Relaxed surfaces of Ca3Se2As2Al2 (R-3m)

Miller indices refer to the conventional cell with roughly a = 4.1 Å, c = 44.9 Å. A slab's termination, or an adsorbate's site, needn't be the most stable one. Unless it was free, the lattice is the bulk crystal's, which may come from another functional.

A (01-18) slab (8 Al, 8 As, 12 Ca and 8 Se atoms), relaxed in r2SCAN+rVV10:
36
Lattice="4.0495 0 0 0 17.9618 0 0 0 25.3314" pbc="T T F"
Se 2.025 12.837 7.922
As 2.025 17.096 8.046
Se 2.025 8.657 8.125
Ca 0 10.729 8.145
Ca 0 14.862 8.058
Al 0 0.584 8.184
As 2.025 4.373 8.385
Ca 0 6.556 8.392
Al 0 3.044 8.867
Al 2.025 16.706 10.587
Ca 2.025 13.008 10.921
Se 0 10.946 11.027
As 0 15.238 10.975
Ca 2.025 8.835 11.106
Se 0 6.759 11.288
As 0 2.396 11.39
Ca 2.025 4.654 11.355
Al 2.025 0.964 11.856
Al 0 14.874 13.476
As 2.025 13.442 13.941
Se 2.025 9.079 14.043
Ca 0 11.184 13.977
Ca 0 7.003 14.225
Se 2.025 4.892 14.304
As 2.025 0.6 14.356
Ca 0 2.83 14.411
Al 0 17.094 14.745
Al 2.025 12.794 16.464
Ca 2.025 9.282 16.94
As 0 11.465 16.946
Al 2.025 15.254 17.147
Ca 2.025 5.109 17.186
Se 0 7.181 17.207
Ca 2.025 0.976 17.273
As 0 16.703 17.286
Se 0 3.001 17.409

A (01-15) slab (8 Al, 8 As, 12 Ca and 8 Se atoms), relaxed in r2SCAN+rVV10:
36
Lattice="4.0495 0 0 2.0248 16.4113 0 0 0 27.5725" pbc="T T F"
As 4.044 5.556 7.815
Ca 2.024 3.208 8.094
Se 4.051 1.056 8.234
Ca 4.05 15.406 8.804
Al 2.019 6.555 8.96
Se 2.025 13.252 9.152
Ca 4.049 11.23 9.73
As 2.023 8.861 10.076
Al 4.049 5.117 10.315
As 2.025 3.761 10.931
Ca 4.05 1.606 11.144
Al 4.05 7.591 11.059
Se 4.051 15.965 11.642
Ca 2.026 13.927 12.072
Se 4.05 11.862 12.568
Ca 2.025 9.809 13.085
Al 2.024 3.862 13.404
As 4.052 7.688 13.551
As 4.048 2.478 14.022
Al 2.026 6.304 14.168
Ca 2.025 0.357 14.488
Se 2.024 14.715 15.005
Ca 4.049 12.65 15.5
Se 2.023 10.612 15.93
Ca 4.049 8.56 16.429
Al 4.049 2.575 16.513
As 2.025 6.405 16.642
Al 4.05 5.049 17.257
As 2.027 1.305 17.497
Ca 2.026 15.347 17.842
Se 4.049 13.325 18.421
Al 2.03 3.611 18.612
Ca 2.024 11.171 18.768
Se 4.048 9.11 19.338
Ca 2.025 6.958 19.479
As 4.055 4.61 19.757

A (01-15) slab (8 Al, 8 As, 12 Ca and 8 Se atoms), relaxed in r2SCAN+rVV10:
36
Lattice="4.0495 0 0 2.0248 16.4113 0 0 0 27.5725" pbc="T T F"
As 4.048 5.554 7.801
Ca 2.024 3.207 8.092
Se 4.049 1.074 8.247
Ca 4.049 15.43 8.811
Al 2.023 6.6 9.031
Se 2.024 13.307 9.143
Ca 4.049 11.296 9.708
As 2.025 8.967 10.037
Al 4.049 5.16 10.318
As 2.025 3.714 10.956
Al 4.05 7.649 11.003
Ca 4.049 1.571 11.179
Se 4.049 15.958 11.664
Ca 2.025 13.929 12.079
Se 4.049 11.882 12.562
Ca 2.025 9.83 13.045
Al 2.025 3.853 13.43
As 4.05 7.699 13.501
As 4.05 2.467 14.071
Al 2.025 6.313 14.143
Ca 2.025 0.336 14.528
Se 2.025 14.696 15.011
Ca 4.05 12.648 15.493
Se 2.025 10.619 15.909
Ca 4.05 8.595 16.393
Al 4.049 2.517 16.57
As 2.025 6.452 16.617
Al 4.05 5.006 17.255
As 2.025 1.199 17.536
Ca 2.025 15.282 17.865
Se 4.05 13.271 18.429
Al 2.026 3.566 18.542
Ca 2.025 11.147 18.761
Se 4.05 9.092 19.326
Ca 2.026 6.959 19.481
As 4.051 4.612 19.771

A (0 1 -1 11) slab (8 Al, 8 As, 12 Ca and 8 Se atoms), relaxed in r2SCAN+rVV10:
36
Lattice="4.0495 0 0 2.0248 20.013 0 0 0 24.6216" pbc="T T F"
As 2.025 11.074 7.56
Ca 4.05 13.347 7.905
Se 2.025 15.414 7.894
Al 4.05 9.898 8.135
Ca 4.05 17.496 8.182
Se 2.025 19.587 8.228
Ca 2.025 1.583 8.654
As 4.05 3.775 8.912
Al 2.025 5.02 9.55
As 4.05 8.792 10.32
Al 2.025 7.33 10.619
Ca 2.025 11.084 10.649
Se 4.05 13.163 10.792
Ca 2.025 15.239 10.886
Se 4.05 17.328 11.064
Ca 2.025 19.402 11.212
Al 4.05 3.138 11.425
As 2.025 1.556 11.596
As 2.025 6.655 13.026
Al 4.05 5.074 13.197
Ca 4.05 8.822 13.41
Se 2.025 10.897 13.558
Ca 4.05 12.986 13.735
Se 2.025 15.061 13.829
Al 2.025 0.881 14.002
Ca 4.05 17.141 13.973
As 2.025 19.433 14.301
Al 2.025 3.192 15.072
As 4.05 4.436 15.709
Ca 2.025 6.629 15.968
Se 4.05 8.637 16.393
Ca 2.025 10.728 16.439
Al 2.025 18.327 16.486
Se 4.05 12.811 16.728
Ca 2.025 14.877 16.717
As 4.05 17.151 17.062
